Relaxed crystal structures

CrIrO4 (I41md), relaxed in r2SCAN:
{"group": "I4_1md", "cell": {"a": 6.33, "c": 6.073}, "sites": [["Cr", "4a", 0, 0, 0], ["Ir", "4a", 0, 0, 0.5061], ["O", "8b", 0, 0.3043, 0.0085], ["O", "8b", 0, 0.3069, 0.4975]]}

KEuIrH6 (F-43m), relaxed in r2SCAN:
{"group": "F-43m", "cell": {"a": 7.679}, "sites": [["K", "4a", 0, 0, 0], ["Eu", "4b", 0.5, 0.5, 0.5], ["Ir", "4c", 0.25, 0.25, 0.25], ["H", "24g", 0.0317, 0.25, 0.25]]}

NaEuIrH6 (F-43m), relaxed in r2SCAN:
{"group": "F-43m", "cell": {"a": 7.366}, "sites": [["Na", "4a", 0, 0, 0], ["Eu", "4b", 0.5, 0.5, 0.5], ["Ir", "4c", 0.25, 0.25, 0.25], ["H", "24g", 0.0227, 0.25, 0.25]]}
